Relaxed structures from a DFT study of the gas-phase abstraction RhH(CO)4 + CH3 → Rh(CO)4 + CH4

They can include metastable forms and fragments. Learned potentials proposed many of the starting structures.

A free molecule (4 C, 4 O and 1 Rh atoms, doublet), relaxed in ωB97X-D3(BJ):
9
pbc="F F F"
Rh 0 -0.001 0.001
C -1.649 0.288 -1.011
O -2.625 0.43 -1.581
C 0.502 -1.661 -0.904
O 0.802 -2.607 -1.462
C -0.678 0.704 1.695
O -1.07 1.148 2.667
C 1.825 0.667 0.221
O 2.893 1.031 0.374

The reactants' complex (5 C, 4 H, 4 O and 1 Rh atoms, doublet), relaxed in ωB97X-D3(BJ):
14
pbc="F F F"
Rh -0.226 -0.142 -1.066
C -2.07 -0.723 -0.765
O -3.139 -1.036 -0.535
C -0.017 -0.868 -2.901
O 0.103 -1.284 -3.949
C 1.213 -1.154 -0.209
O 2.033 -1.708 0.352
C 0.097 1.74 -1.492
O 0.278 2.847 -1.681
H -0.385 0.43 0.393
C 0.526 0.474 2.958
H 0.309 -0.589 3.076
H 1.516 0.794 2.625
H -0.237 1.218 3.194
